Relaxed structures: I4/m Ta4N5(100) on P-6m2 ZrTe(10-11)

4 cells of Ta4N5(100) on 6 of ZrTe(10-11), with [012] along [1-543]; the film is strained by +3.6% and −4.7% in the plane and +0.8% along its normal. The learned potential PET-MAD placed the film on the substrate, for up to three pairs of terminations. DFT then relaxed up to 6 Å on each side of the interface, with the rest of the substrate held and the rest of the film rigid, and the same atoms of each slab alone.

The interface (80 N, 64 Ta, 30 Te and 30 Zr atoms), relaxed in r2SCAN+rVV10:
204
Lattice="-9.4635 5.0745 0 -3.7854 -10.149 0 0 0 40.32" pbc="T T F"
Te -9.466 -6.232 7.416
Te -5.681 -6.232 7.416
Te -11.359 -1.157 7.416
Te -7.573 -1.157 7.416
Te -3.788 -1.157 7.416
Te -9.466 3.917 7.416
Zr -3.785 -8.299 8.166
Zr -9.464 -3.225 8.166
Zr -5.678 -3.225 8.166
Zr -1.893 -3.225 8.166
Zr -7.571 1.85 8.166
Zr -3.785 1.85 8.166
Te -11.355 -4.195 10.089
Te -7.57 -4.195 10.089
Te -3.785 -4.195 10.089
Te -9.463 0.879 10.089
Te -5.677 0.879 10.089
Te -1.892 0.879 10.089
Zr -9.463 -6.392 10.402
Zr -5.677 -6.392 10.402
Zr -11.355 -1.317 10.402
Zr -7.57 -1.317 10.402
Zr -3.784 -1.317 10.402
Zr -9.463 3.757 10.402
Te -7.571 -7.126 12.564
Te -3.785 -7.126 12.564
Te -9.463 -2.051 12.564
Te -5.678 -2.051 12.564
Te -1.893 -2.051 12.564
Te -7.571 3.023 12.564
Zr -11.356 -4.236 12.981
Zr -7.571 -4.236 12.981
Zr -3.785 -4.236 12.981
Zr -9.463 0.839 12.981
Zr -5.678 0.839 12.981
Zr -1.893 0.839 12.981
Te -7.57 0.106 14.987
Te -3.788 -10.038 15.086
Te -9.481 -4.968 15.076
Te -3.816 0.12 15.128
Te -5.651 -4.966 15.173
Te -1.88 -4.975 15.168
Zr -7.584 -7.141 15.393
Zr -1.869 -2.073 15.412
Zr -3.8 -7.166 15.489
Zr -9.423 -2.115 15.456
Zr -5.673 -2.089 15.538
Zr -7.634 2.988 15.478
Te -5.812 -7.971 17.516
Te -11.312 -2.796 17.495
Te -5.662 2.573 17.518
Te -7.569 -2.845 17.59
Te -3.631 -2.587 17.574
Te -9.568 2.3 17.589
Zr -7.437 0.113 17.84
Zr -13.195 -4.945 18.12
Zr -5.093 -5.131 18.424
Zr -4.355 0.221 18.444
Zr -9.928 -4.993 18.517
Zr -11.408 -0.173 18.452
N -3.736 -6.326 19.566
N -11.665 -5.585 19.582
N -6.316 0.284 19.596
N -5.119 -3.425 19.767
N -4.675 -9.563 20.18
N -6.36 -5.801 20.2
Ta -5.52 -7.664 20.364
Ta -6.991 -3.853 20.517
N -7.728 -2.013 20.476
Ta -8.409 -0.144 20.509
N -8.978 1.795 20.469
Ta -9.708 3.659 20.496
N -8.993 -4.672 20.553
N -10.355 -0.856 20.597
N -3.692 1.714 20.645
N -2.22 -2.106 20.821
Ta -2.789 -0.155 21.119
Ta -8.081 -6.498 21.231
Ta -2.808 -6.504 21.234
Ta -10.898 1.143 21.246
Ta -4.161 -2.841 21.27
Ta -9.554 -2.723 21.268
Ta -5.551 0.87 21.256
Ta -10.828 -5.38 21.35
N -11.588 -3.425 21.773
N -6.289 2.815 21.807
N -3.479 -4.684 21.909
N -4.799 -0.951 21.878
Ta -4.18 -9.313 22.341
N -4.601 -7.279 22.304
Ta -5.706 -5.569 22.422
N -5.997 -3.503 22.368
N -7.324 0.26 22.361
N -8.863 4.068 22.386
Ta -8.431 2.026 22.537
Ta -7.133 -1.794 22.556
N -7.539 -6.303 23.137
N -2.234 0.126 23.091
N -8.994 -2.491 23.156
N -10.291 1.319 23.159
N -10.271 -5.171 23.725
Ta -2.664 -4.429 23.845
N -3.642 -2.617 23.788
N -11.695 -1.343 23.751
Ta -4.015 -0.603 23.8
N -5.042 1.156 23.767
Ta -9.4 -7.025 23.862
Ta -10.846 -3.195 23.87
N -4.746 -5.202 24.416
N -12.801 -3.945 24.41
N -6.095 -1.396 24.497
Ta -4.127 -7.126 24.58
Ta -5.562 -3.334 24.573
Ta -6.945 0.426 24.559
N -7.513 2.399 24.552
Ta -8.375 4.244 24.567
Ta -6.716 -5.97 25.023
Ta -8.149 -2.168 25.041
Ta -1.483 0.389 25.039
Ta -9.517 1.65 25.069
N -6.105 -7.909 25.279
N -7.525 -4.103 25.279
N -0.9 -1.565 25.279
N -8.944 -0.297 25.279
N -8.634 -6.715 25.908
Ta -9.65 -4.929 25.861
N -2.009 -4.178 25.908
N -10.053 -2.91 25.908
Ta -3.026 -2.392 25.861
Ta -11.07 -1.123 25.861
N -3.429 -0.372 25.908
Ta -4.445 1.414 25.861
N -3.414 -6.881 26.565
N -11.458 -5.613 26.565
N -4.833 -3.075 26.565
N -6.253 0.73 26.565
N -6.244 -5.789 27.222
N -7.664 -1.983 27.222
N -1.039 0.554 27.222
N -9.083 1.823 27.222
Ta -5.22 -7.57 27.262
Ta -6.64 -3.764 27.262
Ta -8.059 0.042 27.262
Ta -9.479 3.847 27.262
N -8.753 -4.581 27.823
N -2.128 -2.043 27.823
N -10.172 -0.775 27.823
N -3.548 1.762 27.823
Ta -8.178 -6.534 28.072
Ta -1.554 -3.997 28.072
Ta -9.598 -2.729 28.072
Ta -2.973 -0.191 28.072
Ta -2.684 -6.602 28.451
Ta -10.728 -5.333 28.451
Ta -4.104 -2.796 28.451
Ta -5.523 1.01 28.451
N -3.534 -4.755 28.797
N -11.578 -3.486 28.797
N -4.953 -0.949 28.797
N -6.373 2.857 28.797
Ta -4.232 -9.366 29.338
N -4.572 -7.324 29.299
Ta -5.651 -5.561 29.338
N -5.992 -3.518 29.299
Ta -7.071 -1.755 29.338
N -7.411 0.287 29.299
Ta -8.49 2.051 29.338
N -8.831 4.093 29.299
N -7.479 -6.256 29.989
N -8.898 -2.451 29.989
N -2.274 0.087 29.989
N -10.318 1.355 29.989
Ta -9.254 -6.942 30.753
Ta -2.63 -4.405 30.753
Ta -10.674 -3.137 30.753
Ta -4.05 -0.599 30.753
N -10.326 -5.176 30.906
N -3.701 -2.639 30.906
N -11.745 -1.37 30.906
N -5.121 1.167 30.906
Ta -4.28 -7.217 31.301
Ta -5.7 -3.411 31.301
Ta -7.119 0.395 31.301
Ta -8.539 4.2 31.301
N -4.787 -5.237 31.497
N -12.831 -3.969 31.497
N -6.207 -1.432 31.497
N -7.626 2.374 31.497
Ta -6.809 -6.003 31.867
Ta -8.228 -2.197 31.867
Ta -1.604 0.34 31.867
Ta -9.648 1.609 31.867
N -5.956 -7.854 32.392
N -7.375 -4.048 32.392
N -0.751 -1.511 32.392
N -8.795 -0.243 32.392
Ta -9.251 -4.764 32.635
Ta -2.627 -2.227 32.635
Ta -10.67 -0.958 32.635
Ta -4.046 1.579 32.635
N -8.634 -6.7 32.903
N -2.01 -4.162 32.903
N -10.054 -2.894 32.903
N -3.429 -0.356 32.903

The strained slab of I4/m Ta4N5(100) alone (80 N and 64 Ta atoms), relaxed in r2SCAN+rVV10:
144
Lattice="-9.4635 5.0745 0 -3.7854 -10.149 0 0 0 26.88" pbc="T T F"
N -3.695 -6.961 6.919
N -11.739 -5.692 6.919
N -5.114 -3.155 6.919
N -6.534 0.651 6.919
N -6.342 -5.793 7.495
N -7.762 -1.987 7.495
N -1.137 0.55 7.495
N -9.181 1.818 7.495
Ta -5.36 -7.594 7.626
Ta -6.78 -3.788 7.626
Ta -8.199 0.018 7.626
Ta -9.619 3.824 7.626
N -8.875 -4.582 7.933
N -2.25 -2.045 7.933
N -10.294 -0.776 7.933
N -3.67 1.761 7.933
Ta -8.093 -6.461 8.422
Ta -1.469 -3.924 8.422
Ta -9.512 -2.655 8.422
Ta -2.888 -0.118 8.422
Ta -2.73 -6.583 8.453
Ta -10.774 -5.314 8.453
Ta -4.149 -2.777 8.453
Ta -5.569 1.029 8.453
N -3.49 -4.7 9.012
N -11.534 -3.431 9.012
N -4.909 -0.894 9.012
N -6.329 2.912 9.012
N -4.636 -7.312 9.509
N -6.055 -3.507 9.509
N -7.475 0.299 9.509
N -8.894 4.105 9.509
Ta -4.202 -9.32 9.668
Ta -5.622 -5.514 9.668
Ta -7.042 -1.708 9.668
Ta -8.461 2.098 9.668
N -7.52 -6.243 10.287
N -8.939 -2.437 10.287
N -2.315 0.1 10.287
N -10.359 1.369 10.287
N -10.29 -5.133 10.905
N -3.666 -2.596 10.905
N -11.71 -1.327 10.905
N -5.085 1.21 10.905
Ta -9.406 -6.97 11.021
Ta -2.782 -4.433 11.021
Ta -10.826 -3.165 11.021
Ta -4.201 -0.627 11.021
Ta -4.149 -7.125 11.705
N -4.715 -5.167 11.684
N -12.759 -3.899 11.684
Ta -5.568 -3.319 11.705
N -6.135 -1.361 11.684
Ta -6.988 0.487 11.705
N -7.554 2.444 11.684
Ta -8.407 4.293 11.705
Ta -6.724 -5.933 12.165
Ta -8.144 -2.127 12.165
Ta -1.519 0.41 12.165
Ta -9.563 1.678 12.165
N -6.124 -7.877 12.434
N -7.543 -4.071 12.434
N -0.919 -1.533 12.434
N -8.963 -0.265 12.434
Ta -9.669 -4.897 13.017
Ta -3.045 -2.36 13.017
Ta -11.088 -1.091 13.017
Ta -4.464 1.446 13.017
N -8.652 -6.683 13.063
N -2.028 -4.146 13.063
N -10.072 -2.877 13.063
N -3.448 -0.34 13.063
N -3.433 -6.849 13.721
N -11.477 -5.581 13.721
N -4.852 -3.043 13.721
N -6.272 0.763 13.721
N -4.843 -9.563 14.377
Ta -5.239 -7.538 14.418
N -6.263 -5.757 14.377
Ta -6.659 -3.732 14.418
N -7.683 -1.951 14.377
Ta -8.078 0.074 14.418
N -9.102 1.855 14.377
Ta -9.498 3.88 14.418
N -8.771 -4.549 14.979
N -2.147 -2.011 14.979
N -10.191 -0.743 14.979
N -3.566 1.795 14.979
Ta -8.197 -6.502 15.228
Ta -1.572 -3.965 15.228
Ta -9.616 -2.696 15.228
Ta -2.992 -0.159 15.228
Ta -2.703 -6.57 15.607
Ta -10.747 -5.301 15.607
Ta -4.122 -2.764 15.607
Ta -5.542 1.042 15.607
N -3.552 -4.723 15.953
N -11.596 -3.454 15.953
N -4.972 -0.917 15.953
N -6.391 2.889 15.953
Ta -4.25 -9.334 16.494
N -4.591 -7.292 16.455
Ta -5.67 -5.528 16.494
N -6.01 -3.486 16.455
Ta -7.089 -1.722 16.494
N -7.43 0.32 16.455
Ta -8.509 2.083 16.494
N -8.849 4.125 16.455
N -7.497 -6.224 17.145
N -8.917 -2.418 17.145
N -2.292 0.119 17.145
N -10.336 1.387 17.145
Ta -9.273 -6.91 17.909
Ta -2.649 -4.373 17.909
Ta -10.693 -3.104 17.909
Ta -4.068 -0.567 17.909
N -10.344 -5.144 18.062
N -3.72 -2.607 18.062
N -11.764 -1.338 18.062
N -5.139 1.199 18.062
Ta -4.299 -7.185 18.456
Ta -5.719 -3.379 18.456
Ta -7.138 0.427 18.456
Ta -8.558 4.233 18.456
N -3.387 -9.011 18.653
N -4.806 -5.205 18.653
N -6.226 -1.399 18.653
N -7.645 2.406 18.653
Ta -6.827 -5.971 19.022
Ta -8.247 -2.165 19.022
Ta -1.622 0.372 19.022
Ta -9.666 1.641 19.022
N -5.974 -7.822 19.548
N -7.394 -4.016 19.548
N -0.77 -1.479 19.548
N -8.814 -0.211 19.548
Ta -9.27 -4.732 19.791
Ta -2.645 -2.195 19.791
Ta -10.689 -0.926 19.791
Ta -4.065 1.611 19.791
N -8.653 -6.668 20.058
N -2.029 -4.13 20.058
N -10.072 -2.862 20.058
N -3.448 -0.324 20.058

The interface (80 N, 64 Ta, 30 Te and 30 Zr atoms), relaxed in r2SCAN+rVV10:
204
Lattice="-9.4635 5.0745 0 -3.7854 -10.149 0 0 0 40.32" pbc="T T F"
Te -9.466 -6.232 7.338
Te -5.681 -6.232 7.338
Te -11.359 -1.157 7.338
Te -7.573 -1.157 7.338
Te -3.788 -1.157 7.338
Te -9.466 3.917 7.338
Zr -3.785 -8.299 8.088
Zr -9.464 -3.225 8.088
Zr -5.678 -3.225 8.088
Zr -1.893 -3.225 8.088
Zr -7.571 1.85 8.088
Zr -3.785 1.85 8.088
Te -11.355 -4.195 10.012
Te -7.57 -4.195 10.012
Te -3.785 -4.195 10.012
Te -9.463 0.879 10.012
Te -5.677 0.879 10.012
Te -1.892 0.879 10.012
Zr -9.463 -6.392 10.324
Zr -5.677 -6.392 10.324
Zr -11.355 -1.317 10.324
Zr -7.57 -1.317 10.324
Zr -3.784 -1.317 10.324
Zr -9.463 3.757 10.324
Te -7.571 -7.126 12.486
Te -3.785 -7.126 12.486
Te -9.463 -2.051 12.486
Te -5.678 -2.051 12.486
Te -1.893 -2.051 12.486
Te -7.571 3.023 12.486
Zr -11.356 -4.236 12.903
Zr -7.571 -4.236 12.903
Zr -3.785 -4.236 12.903
Zr -9.463 0.839 12.903
Zr -5.678 0.839 12.903
Zr -1.893 0.839 12.903
Te -1.888 -4.935 14.916
Te -3.768 -10.083 14.953
Te -9.483 -4.962 15.033
Te -5.664 -5.004 14.997
Te -7.565 0.1 15.03
Te -3.814 0.126 15.021
Zr -3.7 -7.175 15.372
Zr -9.517 -2.079 15.422
Zr -5.637 -2.115 15.396
Zr -1.971 -2.082 15.409
Zr -7.639 -7.173 15.474
Zr -7.514 2.983 15.451
Te -5.562 -7.993 17.326
Te -7.55 -2.909 17.381
Te -9.518 2.357 17.407
Te -11.348 -2.739 17.649
Te -3.842 -2.7 17.599
Zr -2.081 -5.009 17.791
Te -5.74 2.252 17.815
Zr -13.081 -4.984 17.898
Zr -5.256 -5.209 17.962
Zr -8.022 -0.057 17.991
Zr -3.752 0.117 18.006
Zr -9.549 -4.956 18.067
N -9.212 -0.978 19.765
Ta -7.313 -6.852 19.886
N -8.116 -4.943 19.853
N -3.016 1.328 19.905
Ta -8.568 -2.957 20.035
N -1.492 -2.38 20.034
N -3.95 -9.839 20.132
N -5.415 -6.093 20.072
Ta -10.098 0.917 20.098
Ta -2.096 -0.49 20.186
N -8.054 1.574 20.259
Ta -11.422 -4.097 20.524
N -6.648 -2.225 20.453
Ta -3.454 -5.348 20.606
Ta -4.865 -8.016 20.755
Ta -6.186 -4.206 20.767
Ta -7.438 -0.358 20.848
Ta -8.995 3.417 20.769
N -2.845 -7.267 21.248
N -10.805 -5.844 21.325
Ta -4.945 -1.567 21.263
N -4.133 -3.538 21.354
N -5.449 0.438 21.355
Ta -6.452 2.254 21.385
N -8.29 -7.122 21.835
N -9.744 -3.344 21.8
N -11.154 0.369 21.838
Ta -9.964 -1.304 21.893
Ta -8.601 -5.083 21.967
N -3.002 -0.836 22.033
Ta -3.44 1.238 22.02
Ta -1.96 -2.636 22.077
N -5.352 -8.187 22.689
N -6.745 -4.496 22.694
N -8.233 -0.628 22.718
N -9.622 3.242 22.694
Ta -3.501 -7.509 23.338
N -12.045 -4.223 23.343
N -5.37 -1.735 23.347
N -3.97 -5.54 23.353
Ta -4.936 -3.791 23.395
Ta -6.36 0.082 23.354
N -6.832 2.114 23.382
Ta -7.828 3.98 23.379
N -10.898 -1.652 23.893
N -9.525 -5.458 23.966
N -4.322 0.876 24.036
Ta -8.674 -7.312 24.144
N -2.922 -2.956 24.053
Ta -3.474 -0.986 24.143
Ta -2.1 -4.8 24.169
Ta -10.147 -3.535 24.167
Ta -6.103 -8.51 24.597
Ta -7.535 -4.711 24.604
Ta -0.886 -2.176 24.626
Ta -8.959 -0.91 24.639
N -6.696 -6.567 24.848
N -8.116 -2.764 24.808
N -1.489 -0.218 24.84
N -9.522 1.043 24.821
Ta -4.595 -5.756 25.42
Ta -12.639 -4.487 25.42
Ta -6.014 -1.95 25.42
Ta -7.434 1.856 25.42
N -4.192 -7.776 25.467
N -5.611 -3.97 25.467
N -7.031 -0.164 25.467
N -8.45 3.642 25.467
N -2.787 -5.072 26.125
N -10.831 -3.804 26.125
N -4.207 -1.266 26.125
N -5.626 2.539 26.125
Ta -7.605 -6.921 26.821
N -8.001 -4.896 26.781
Ta -9.025 -3.115 26.821
N -1.376 -2.359 26.781
N -9.42 -1.09 26.781
Ta -2.4 -0.578 26.821
Ta -10.444 0.691 26.821
N -2.796 1.447 26.781
N -4.054 -9.899 27.408
N -5.474 -6.093 27.408
N -6.893 -2.287 27.408
N -8.313 1.518 27.408
Ta -4.682 -7.969 27.637
Ta -6.102 -4.163 27.637
Ta -7.521 -0.357 27.637
Ta -8.941 3.449 27.637
Ta -3.475 -5.332 28.107
Ta -11.519 -4.063 28.107
Ta -4.894 -1.526 28.107
Ta -6.314 2.28 28.107
N -2.689 -7.206 28.215
N -10.733 -5.937 28.215
N -4.108 -3.4 28.215
N -5.528 0.406 28.215
Ta -8.728 -5.176 28.832
Ta -2.104 -2.639 28.832
Ta -10.148 -1.37 28.832
Ta -3.523 1.167 28.832
N -8.201 -7.147 28.915
N -9.62 -3.341 28.915
N -2.996 -0.803 28.915
N -11.04 0.465 28.915
N -5.449 -8.271 29.539
N -6.869 -4.465 29.539
N -8.288 -0.659 29.539
N -9.708 3.146 29.539
Ta -3.626 -7.569 30.219
Ta -5.046 -3.763 30.219
Ta -6.465 0.043 30.219
Ta -7.885 3.849 30.219
N -3.95 -5.519 30.355
N -11.994 -4.251 30.355
N -5.369 -1.714 30.355
N -6.789 2.092 30.355
N -9.461 -5.452 30.906
N -2.837 -2.915 30.906
N -10.881 -1.647 30.906
N -4.256 0.891 30.906
Ta -6.061 -8.504 31.393
Ta -7.48 -4.698 31.393
Ta -0.856 -2.161 31.393
Ta -8.9 -0.892 31.393
Ta -8.772 -7.362 31.503
Ta -2.147 -4.825 31.503
Ta -10.191 -3.556 31.503
Ta -3.567 -1.019 31.503
N -6.87 -6.633 31.971
N -8.29 -2.827 31.971
N -1.665 -0.29 31.971
N -9.709 0.979 31.971
Ta -4.792 -5.843 32.205
Ta -12.836 -4.575 32.205
Ta -6.212 -2.037 32.205
Ta -7.631 1.768 32.205
N -4.314 -7.832 32.34
N -5.733 -4.026 32.34
N -7.153 -0.22 32.34
N -8.572 3.585 32.34
N -3.137 -5.213 33.012
N -11.181 -3.945 33.012
N -4.556 -1.408 33.012
N -5.976 2.398 33.012

The strained slab of I4/m Ta4N5(100) alone (80 N and 64 Ta atoms), relaxed in r2SCAN+rVV10:
144
Lattice="-9.4635 5.0745 0 -3.7854 -10.149 0 0 0 26.88" pbc="T T F"
Ta -7.034 -6.804 6.881
N -7.929 -4.939 6.899
N -2.697 1.348 6.899
N -1.501 -2.497 7.009
N -9.536 -1.247 7.01
N -5.129 -6.077 7.22
Ta -8.815 -3.139 7.311
Ta -2.185 -0.596 7.311
Ta -10.261 0.662 7.341
N -3.905 -9.939 7.402
N -6.735 -2.361 7.397
N -8.294 1.409 7.538
N -8.719 -7.449 7.67
Ta -4.728 -8.066 7.938
Ta -6.131 -4.31 7.937
Ta -7.698 -0.585 7.984
Ta -9.151 3.306 7.984
Ta -11.648 -4.213 8.347
Ta -3.555 -5.472 8.381
N -4.068 -3.49 8.448
N -12.107 -2.232 8.446
Ta -5.025 -1.695 8.352
N -5.629 0.244 8.447
N -10.848 -6.08 8.461
Ta -6.59 2.061 8.51
Ta -8.647 -5.648 8.883
Ta -3.695 1.395 8.888
N -9.537 -3.591 9.1
Ta -10.071 -1.515 9.149
N -3.028 -0.745 9.095
Ta -2.069 -2.659 9.151
N -10.956 0.393 9.185
N -5.493 -8.359 9.746
N -6.895 -4.614 9.742
N -8.228 -0.789 9.891
N -9.672 3.106 9.892
Ta -3.631 -7.657 10.438
Ta -5.043 -3.882 10.437
N -3.909 -5.606 10.514
N -12.024 -4.331 10.479
N -5.375 -1.853 10.483
Ta -6.375 -0.054 10.499
N -6.91 1.942 10.547
Ta -7.805 3.804 10.512
N -9.493 -5.61 11.003
N -4.312 0.796 11.001
N -2.923 -3.039 11.156
N -10.955 -1.801 11.155
Ta -8.748 -7.463 11.337
Ta -2.047 -4.895 11.302
Ta -10.116 -3.653 11.257
Ta -3.501 -1.087 11.259
Ta -6.094 -8.603 11.655
Ta -7.499 -4.832 11.655
Ta -0.94 -2.289 11.792
Ta -8.978 -1.038 11.794
N -6.736 -6.694 12.006
N -8.128 -2.909 11.958
N -1.523 -0.318 11.959
N -9.523 0.937 11.954
N -4.209 -7.895 12.606
Ta -4.612 -5.875 12.559
Ta -12.656 -4.606 12.559
N -5.629 -4.089 12.606
Ta -6.032 -2.069 12.559
N -7.048 -0.283 12.606
Ta -7.451 1.737 12.559
N -8.468 3.523 12.606
N -2.805 -5.192 13.264
N -10.848 -3.923 13.264
N -4.224 -1.386 13.264
N -5.644 2.42 13.264
N -8.018 -5.016 13.92
N -1.394 -2.478 13.92
N -9.438 -1.21 13.92
N -2.813 1.327 13.92
Ta -7.623 -7.04 13.96
Ta -9.042 -3.234 13.96
Ta -2.418 -0.697 13.96
Ta -10.462 0.572 13.96
N -5.491 -6.213 14.547
N -6.911 -2.407 14.547
N -0.286 0.131 14.547
N -8.33 1.399 14.547
Ta -4.7 -8.088 14.776
Ta -6.119 -4.282 14.776
Ta -7.539 -0.477 14.776
Ta -8.958 3.329 14.776
Ta -3.492 -5.451 15.246
Ta -11.536 -4.183 15.246
Ta -4.912 -1.645 15.246
Ta -6.331 2.16 15.246
N -10.75 -6.056 15.354
N -4.126 -3.519 15.354
N -12.17 -2.25 15.354
N -5.545 0.287 15.354
Ta -8.746 -5.295 15.971
Ta -2.121 -2.758 15.971
Ta -10.165 -1.489 15.971
Ta -3.541 1.048 15.971
N -8.218 -7.266 16.054
N -9.638 -3.46 16.054
N -3.013 -0.923 16.054
N -11.057 0.346 16.054
N -5.467 -8.39 16.678
N -6.886 -4.584 16.678
N -8.306 -0.779 16.678
N -9.725 3.027 16.678
Ta -3.644 -7.688 17.358
Ta -5.063 -3.882 17.358
Ta -6.483 -0.076 17.358
Ta -7.902 3.73 17.358
N -3.967 -5.639 17.494
N -12.011 -4.37 17.494
N -5.387 -1.833 17.494
N -6.806 1.973 17.494
N -9.479 -5.572 18.045
N -2.854 -3.034 18.045
N -10.898 -1.766 18.045
N -4.274 0.771 18.045
Ta -6.078 -8.623 18.532
Ta -7.498 -4.817 18.532
Ta -0.874 -2.28 18.532
Ta -8.917 -1.011 18.532
Ta -2.165 -4.944 18.642
Ta -10.209 -3.675 18.642
Ta -3.584 -1.138 18.642
Ta -5.004 2.668 18.642
N -6.888 -6.752 19.11
N -8.307 -2.946 19.11
N -1.683 -0.409 19.11
N -9.727 0.86 19.11
Ta -4.809 -5.962 19.344
Ta -12.853 -4.694 19.344
Ta -6.229 -2.157 19.344
Ta -7.648 1.649 19.344
N -4.331 -7.952 19.479
N -5.751 -4.146 19.479
N -7.17 -0.34 19.479
N -8.59 3.466 19.479
N -3.154 -5.333 20.151
N -11.198 -4.064 20.151
N -4.574 -1.527 20.151
N -5.993 2.279 20.151
